Relaxed structures: Pa-3 PdAs2(111) on I4/mmm La2BiO2(101)

2 cells of PdAs2(111) on 4 of La2BiO2(101), with [10-1] along [010]; the film is strained by −0.1% and −4.5% in the plane and +2.5% along its normal. The learned potential PET-MAD placed the film on the substrate, for up to three pairs of terminations. DFT then relaxed up to 6 Å on each side of the interface, with the rest of the substrate held and the rest of the film rigid, and the same atoms of each slab alone.

The strained slab of Pa-3 PdAs2(111) alone (64 As and 32 Pd atoms), relaxed in r2SCAN+rVV10:
96
Lattice="-8.1156 0 0 0 -14.7004 0 0 0 26.88" pbc="T T F"
As -6.894 -7.936 6.744
As -2.836 -0.586 6.744
Pd -4.806 -14.026 7.406
Pd -0.861 -14.024 7.419
Pd -6.951 -10.268 7.431
Pd -2.768 -10.334 7.39
Pd -4.919 -6.674 7.419
Pd -0.748 -6.676 7.406
Pd -6.825 -2.984 7.39
Pd -2.894 -2.918 7.431
As -6.893 -12.734 7.731
As -2.836 -5.384 7.731
As -1.79 -12.141 8.6
As -4.851 -10.289 8.578
As -1.829 -8.47 8.568
As -5.847 -4.79 8.6
As -0.793 -2.939 8.578
As -5.887 -1.12 8.568
As -4.89 -8.013 9.422
As -0.833 -0.662 9.422
As -3.72 -13.31 9.465
As -8.015 -9.569 9.499
As -7.778 -5.959 9.465
As -3.957 -2.219 9.498
As -6.879 -12.763 10.164
As -2.821 -5.413 10.164
Pd -4.855 -11.485 10.803
Pd -0.79 -11.501 10.831
Pd -2.817 -7.811 10.815
Pd -4.848 -4.151 10.831
Pd -0.797 -4.134 10.803
Pd -6.875 -0.461 10.815
Pd -6.887 -7.82 10.864
Pd -2.829 -0.47 10.864
As -2.815 -10.222 11.397
As -6.872 -2.872 11.397
As -1.758 -13.355 12.209
As -5.91 -9.678 12.207
As -5.816 -6.005 12.209
As -1.852 -2.328 12.207
As -0.794 -7.701 12.265
As -4.852 -0.351 12.265
As -7.951 -14.496 13.017
As -4.851 -12.763 12.97
As -7.83 -10.83 13.013
As -3.893 -7.146 13.017
As -0.793 -5.412 12.97
As -3.773 -3.48 13.013
As -2.822 -10.276 13.817
As -6.88 -2.926 13.817
Pd -6.876 -12.69 14.381
Pd -2.817 -12.688 14.383
Pd -4.848 -9.012 14.38
Pd -0.79 -9.015 14.381
Pd -6.875 -5.337 14.383
Pd -2.818 -5.34 14.381
Pd -4.848 -1.665 14.381
Pd -0.791 -1.662 14.38
As -6.875 -7.749 14.947
As -2.817 -0.399 14.947
As -5.879 -14.506 15.767
As -0.764 -12.658 15.826
As -5.867 -10.862 15.764
As -1.821 -7.155 15.767
As -4.822 -5.308 15.826
As -1.809 -3.512 15.764
As -3.925 -12.038 16.522
As -0.767 -10.343 16.472
As -3.781 -8.306 16.529
As -7.982 -4.688 16.522
As -4.825 -2.993 16.472
As -7.839 -0.956 16.529
As -6.879 -7.796 17.424
As -2.821 -0.446 17.424
Pd -2.83 -10.215 17.725
Pd -6.888 -2.865 17.725
Pd -0.73 -13.95 18.033
Pd -4.831 -13.8 17.985
Pd -6.97 -10.227 17.98
Pd -4.788 -6.599 18.033
Pd -0.773 -6.45 17.985
Pd -2.912 -2.877 17.98
As -6.853 -12.595 18.807
As -2.795 -5.245 18.807
As -1.919 -12.017 19.224
As -4.806 -10.145 19.219
As -1.824 -8.433 19.191
As -5.977 -4.666 19.224
As -0.749 -2.794 19.219
As -5.882 -1.083 19.191
As -0.373 -10.249 20.099
As -4.43 -2.899 20.099
As -4.254 -12.404 20.154
As -4.056 -7.937 20.158
As -0.196 -5.054 20.154
As -8.114 -0.587 20.158

The interface (64 As, 12 Bi, 24 La, 24 O and 32 Pd atoms), relaxed in r2SCAN+rVV10:
156
Lattice="-8.1156 0 0 0 -14.7004 0 0 0 38.4" pbc="T T F"
Bi -4.061 -11.684 6.801
Bi -0.004 -11.684 6.801
Bi -6.09 -4.334 6.801
Bi -2.033 -4.334 6.801
O -6.085 -8.106 6.921
O -2.028 -8.106 6.921
O -8.114 -0.755 6.921
O -4.056 -0.755 6.921
La -6.086 -14.431 7.103
La -2.028 -14.431 7.103
La -8.114 -7.08 7.103
La -4.057 -7.08 7.103
La -6.087 -9.683 8.6
La -2.029 -9.683 8.6
La -4.058 -2.332 8.6
La 0 -2.332 8.6
O -4.057 -8.489 8.957
O 0.001 -8.489 8.957
O -6.086 -1.139 8.957
O -2.028 -1.139 8.957
Bi -8.114 -12.476 9.711
Bi -4.057 -12.476 9.711
Bi -6.086 -5.125 9.711
Bi -2.028 -5.125 9.711
O -6.085 -9.055 10.94
O -2.027 -9.055 10.94
O -8.114 -1.705 10.94
O -4.056 -1.705 10.94
La -4.058 -7.897 11.213
La 0 -7.897 11.213
La -6.087 -0.546 11.213
La -2.029 -0.546 11.213
La -6.1 -10.778 12.493
La -2.041 -10.773 12.52
La -4.056 -3.417 12.515
La -0.004 -3.436 12.468
O -4.075 -9.656 12.883
O -0.01 -9.569 12.896
O -6.101 -2.289 12.866
O -2.016 -2.331 12.877
Bi -3.921 -13.649 13.746
Bi -0.131 -13.652 13.792
Bi -5.747 -6.246 13.93
Bi -2.436 -6.275 13.96
O -6.12 -10.282 14.767
O -2.045 -10.266 14.806
O -8.104 -2.921 14.817
O -4.077 -2.795 14.897
La -6.106 -1.676 15.113
La -2.013 -1.733 15.181
La -4.102 -9.22 15.285
La -0.024 -9.188 15.286
La -6.135 -12.078 16.335
La -2.029 -12.073 16.405
La -0.106 -4.66 16.419
O -4.105 -11.187 16.516
O -0.003 -11.066 16.545
La -3.994 -4.53 16.577
O -6.135 -3.514 16.65
O -1.988 -3.553 16.669
As -3.193 -0.12 17.89
As -5.596 -14.686 17.968
As -6.254 -8.837 18.049
As -1.283 -7.22 17.951
As -2.302 -9.363 18.084
As -4.84 -6.88 18.523
As -6.405 -3.172 18.526
As -0.344 -14.19 18.663
Pd -6.465 -12.92 19.509
Pd -0.221 -8.995 19.512
Pd -2.514 -5.608 19.471
Pd -4.581 -1.745 19.483
Pd -2.39 -13.106 19.576
Pd -4.299 -9.163 19.576
Pd -6.593 -5.473 19.576
Pd -0.334 -1.851 19.569
As -4.391 -11.652 19.885
As -0.552 -4.264 20.021
As -3.519 -3.682 20.739
As -7.507 -11.016 20.754
As -3.459 -0.099 20.942
As -2.28 -9.103 20.955
As -7.376 -7.304 20.983
As -6.519 -1.709 21.068
As -1.328 -12.199 21.62
As -2.467 -6.809 21.647
As -6.582 -14.077 21.683
As -5.469 -8.56 21.704
As -5.403 -4.879 21.692
As -1.472 -1.188 21.685
As -4.479 -11.671 22.366
As -0.466 -4.328 22.473
Pd -6.499 -10.4 23.03
Pd -2.468 -3.061 23.032
Pd -4.516 -14.076 23.09
Pd -0.449 -14.06 23.085
Pd -2.436 -10.433 23.062
Pd -4.465 -6.739 23.089
Pd -0.43 -6.723 23.1
Pd -6.527 -3.075 23.095
As -0.43 -9.137 23.641
As -4.488 -1.787 23.641
As -7.477 -12.266 24.439
As -3.532 -8.588 24.442
As -3.419 -4.916 24.439
As -7.59 -1.238 24.442
As -2.454 -14.003 24.488
As -6.512 -6.652 24.488
As -2.463 -11.7 25.219
As -6.521 -4.35 25.219
As -5.563 -13.434 25.266
As -5.443 -9.768 25.262
As -1.506 -6.083 25.266
As -1.385 -2.417 25.262
As -0.434 -9.213 26.066
As -4.492 -1.863 26.066
Pd -4.491 -11.61 26.636
Pd -0.427 -11.613 26.637
Pd -2.471 -7.958 26.605
Pd -6.51 -7.945 26.63
Pd -4.485 -4.262 26.637
Pd -0.433 -4.26 26.636
Pd -6.529 -0.608 26.605
Pd -2.452 -0.595 26.63
As -0.422 -14.018 27.261
As -4.48 -6.668 27.261
As -3.454 -13.443 27.977
As -3.38 -9.825 28.017
As -7.511 -6.093 27.977
As -7.438 -2.475 28.017
As -6.527 -11.485 28.095
As -2.469 -4.135 28.095
As -5.416 -14.601 28.768
As -6.569 -9.181 28.847
As -1.358 -7.251 28.768
As -2.512 -1.831 28.847
As -1.412 -10.957 28.902
As -5.469 -3.607 28.902
As -0.374 -14.007 29.713
As -4.432 -6.657 29.713
Pd -6.318 -12.803 30.147
Pd -2.5 -12.798 30.137
Pd -4.498 -9.062 30.131
Pd -2.26 -5.453 30.147
Pd -6.558 -5.448 30.137
Pd -0.441 -1.711 30.131
Pd -0.525 -9.077 30.184
Pd -4.583 -1.727 30.184
As -4.345 -14.122 31.138
As -0.287 -6.771 31.138
As -5.903 -10.768 31.456
As -1.845 -3.418 31.456
As -3.521 -11.05 31.591
As -7.578 -3.7 31.591
As -2.512 -8.877 31.684
As -6.57 -1.527 31.684

The strained slab of Pa-3 PdAs2(111) alone (64 As and 32 Pd atoms), relaxed in r2SCAN+rVV10:
96
Lattice="-8.1156 0 0 0 -14.7004 0 0 0 26.88" pbc="T T F"
As -1.481 -14.651 6.705
As -6.462 -9.513 6.657
As -5.538 -7.301 6.705
As -2.404 -2.163 6.656
As -3.17 -7.588 6.796
As -7.228 -0.238 6.796
As -0.599 -11.584 7.102
As -4.657 -4.234 7.102
Pd -0.352 -9.309 8.138
Pd -4.41 -1.959 8.138
Pd -6.798 -12.913 8.168
Pd -2.436 -12.89 8.18
Pd -4.495 -9.257 8.186
Pd -2.74 -5.563 8.168
Pd -6.493 -5.54 8.18
Pd -0.437 -1.907 8.186
As -4.586 -11.692 8.544
As -0.528 -4.342 8.544
As -7.601 -7.366 9.403
As -3.544 -0.016 9.403
As -7.639 -11.111 9.55
As -2.425 -9.176 9.48
As -3.581 -3.761 9.55
As -6.483 -1.825 9.48
As -6.543 -14.235 10.214
As -2.486 -6.885 10.214
As -1.482 -12.248 10.329
As -5.638 -8.514 10.288
As -5.54 -4.898 10.329
As -1.58 -1.164 10.288
As -4.545 -11.675 11.014
As -0.487 -4.325 11.014
Pd -4.528 -14.08 11.654
Pd -0.46 -14.086 11.666
Pd -6.543 -10.382 11.681
Pd -2.507 -10.417 11.665
Pd -4.518 -6.736 11.666
Pd -0.47 -6.73 11.654
Pd -6.565 -3.067 11.665
Pd -2.485 -3.032 11.681
As -0.466 -9.132 12.231
As -4.524 -1.781 12.231
As -7.512 -12.261 13.029
As -3.568 -8.582 13.032
As -3.455 -4.91 13.029
As -7.626 -1.232 13.032
As -2.49 -13.997 13.078
As -6.548 -6.647 13.078
As -2.499 -11.695 13.809
As -6.557 -4.344 13.809
As -5.599 -13.428 13.856
As -5.479 -9.762 13.852
As -1.541 -6.078 13.856
As -1.421 -2.412 13.852
As -0.47 -9.208 14.656
As -4.528 -1.858 14.656
Pd -4.526 -11.604 15.226
Pd -0.463 -11.607 15.227
Pd -2.507 -7.953 15.195
Pd -6.546 -7.94 15.22
Pd -4.521 -4.257 15.227
Pd -0.469 -4.254 15.226
Pd -6.564 -0.603 15.195
Pd -2.488 -0.59 15.22
As -0.458 -14.013 15.851
As -4.516 -6.663 15.851
As -3.489 -13.438 16.567
As -3.415 -9.819 16.607
As -7.547 -6.088 16.567
As -7.473 -2.469 16.607
As -6.562 -11.48 16.685
As -2.505 -4.13 16.685
As -5.451 -14.596 17.359
As -6.605 -9.175 17.437
As -1.393 -7.246 17.359
As -2.547 -1.825 17.437
As -1.447 -10.951 17.492
As -5.505 -3.601 17.492
As -0.41 -14.002 18.303
As -4.468 -6.652 18.303
Pd -6.354 -12.797 18.737
Pd -2.536 -12.792 18.727
Pd -4.534 -9.056 18.721
Pd -6.594 -5.442 18.727
Pd -2.296 -5.447 18.737
Pd -0.476 -1.706 18.721
Pd -0.561 -9.071 18.775
Pd -4.619 -1.721 18.775
As -4.381 -14.116 19.728
As -0.323 -6.766 19.728
As -5.939 -10.762 20.047
As -1.881 -3.412 20.047
As -3.556 -11.045 20.181
As -7.614 -3.695 20.181
As -2.548 -8.872 20.274
As -6.606 -1.521 20.274

The interface (64 As, 12 Bi, 24 La, 24 O and 32 Pd atoms), relaxed in r2SCAN+rVV10:
156
Lattice="-8.1156 0 0 0 -14.7004 0 0 0 38.4" pbc="T T F"
O -6.088 -7.838 6.524
O -2.03 -7.838 6.524
O -4.059 -0.488 6.524
O -0.001 -0.488 6.524
La -6.089 -14.16 6.943
La -2.031 -14.16 6.943
La -4.06 -6.81 6.943
La -0.002 -6.81 6.943
La -6.088 -9.57 8.205
La -2.03 -9.57 8.205
La -4.059 -2.219 8.205
La -0.001 -2.219 8.205
O -4.06 -8.414 8.483
O -0.002 -8.414 8.483
O -6.089 -1.064 8.483
O -2.031 -1.064 8.483
Bi -4.06 -12.284 9.051
Bi -0.002 -12.284 9.051
Bi -6.089 -4.934 9.051
Bi -2.031 -4.934 9.051
O -6.087 -8.978 10.425
O -2.029 -8.978 10.425
O -4.058 -1.628 10.425
O 0 -1.628 10.425
La -4.059 -7.819 10.855
La -0.001 -7.819 10.855
La -6.088 -0.469 10.855
La -2.03 -0.469 10.855
La -6.099 -10.88 11.921
La -2.04 -10.881 11.909
La -8.097 -3.465 12.039
La -4.037 -3.477 11.999
O -4.065 -9.685 12.264
O -0.012 -9.687 12.266
O -6.071 -2.306 12.353
O -2.009 -2.307 12.361
Bi -4.108 -13.653 13.348
Bi -8.087 -13.646 13.303
Bi -6.106 -6.259 13.502
Bi -1.992 -6.271 13.476
O -6.103 -10.279 14.199
O -2.053 -10.287 14.194
O -4.042 -2.862 14.294
O -8.055 -2.828 14.37
La -4.084 -9.202 14.598
La -0.022 -9.205 14.599
La -6.023 -1.672 14.636
La -2.008 -1.695 14.673
La -2.046 -12.072 15.757
La -6.093 -12.028 15.854
La -3.945 -4.608 15.923
O -8.109 -11.031 15.978
O -4.099 -11.004 16.027
La -0.018 -4.412 16.137
O -2.035 -3.472 16.175
O -5.959 -3.429 16.33
Bi -3.826 -14.658 17.448
Bi -7.786 -0.135 17.419
Bi -3.432 -7.548 17.549
Bi -7.761 -7.399 17.561
As -5.798 -3.644 18.278
As -1.65 -11.037 18.564
Pd -5.852 -13.525 19.015
Pd -5.657 -6.141 18.959
Pd -7.845 -2.467 19.004
Pd -3.833 -2.31 19.045
Pd -1.665 -13.506 19.063
Pd -3.703 -9.848 19.078
Pd -1.681 -6.116 19.056
Pd -7.811 -9.71 19.175
As -5.702 -8.543 19.549
As -1.722 -1.217 19.543
As -4.759 -11.683 20.302
As -0.643 -4.298 20.34
As -7.778 -13.334 20.443
As -0.738 -7.906 20.442
As -3.686 -5.932 20.414
As -4.847 -0.569 20.442
As -6.78 -5.415 21.149
As -3.724 -3.65 21.132
As -2.776 -12.754 21.17
As -7.777 -11.059 21.194
As -2.659 -9.163 21.21
As -6.758 -1.812 21.216
As -5.719 -8.547 21.992
As -1.685 -1.205 21.989
Pd -7.763 -14.642 22.575
Pd -3.712 -14.638 22.575
Pd -5.724 -10.969 22.557
Pd -1.68 -10.984 22.596
Pd -7.756 -7.276 22.575
Pd -3.697 -7.277 22.565
Pd -5.729 -3.631 22.584
Pd -1.674 -3.609 22.556
As -5.727 -13.372 23.14
As -1.665 -6.013 23.139
As -0.621 -9.15 23.936
As -4.682 -1.807 23.936
As -0.704 -12.825 23.953
As -3.7 -10.857 23.99
As -4.757 -5.471 23.951
As -7.757 -3.511 23.982
As -3.703 -8.557 24.71
As -7.761 -1.207 24.71
As -2.625 -13.975 24.754
As -6.803 -10.29 24.758
As -6.683 -6.625 24.754
As -2.745 -2.94 24.758
As -5.732 -13.421 25.558
As -1.674 -6.07 25.558
Pd -7.759 -12.157 26.121
Pd -3.7 -12.16 26.122
Pd -5.728 -8.485 26.122
Pd -1.669 -8.482 26.124
Pd -7.758 -4.81 26.122
Pd -3.701 -4.807 26.121
Pd -5.727 -1.132 26.124
Pd -1.67 -1.134 26.122
As -1.67 -10.894 26.688
As -5.728 -3.544 26.688
As -0.662 -14.007 27.505
As -4.731 -10.3 27.508
As -4.719 -6.656 27.505
As -0.674 -2.95 27.508
As -7.732 -8.453 27.567
As -3.674 -1.103 27.567
As -3.678 -13.488 28.213
As -7.735 -6.138 28.213
As -6.691 -11.451 28.27
As -2.777 -7.833 28.263
As -2.633 -4.101 28.27
As -6.835 -0.482 28.263
As -1.673 -10.941 29.165
As -5.731 -3.591 29.165
Pd -5.74 -13.359 29.466
Pd -1.682 -6.009 29.466
Pd -1.765 -13.372 29.72
Pd -3.683 -9.594 29.726
Pd -5.822 -6.022 29.72
Pd -7.741 -2.244 29.726
Pd -7.698 -9.744 29.774
Pd -3.64 -2.394 29.774
As -5.705 -8.389 30.547
As -1.647 -1.039 30.547
As -4.734 -11.578 30.932
As -0.676 -4.228 30.932
As -7.717 -13.289 30.959
As -0.772 -7.811 30.965
As -3.659 -5.939 30.959
As -4.829 -0.461 30.965
As -3.283 -13.394 31.84
As -7.341 -6.044 31.84
As -6.966 -11.082 31.899
As -3.106 -8.198 31.895
As -2.908 -3.732 31.899
As -7.164 -0.848 31.895
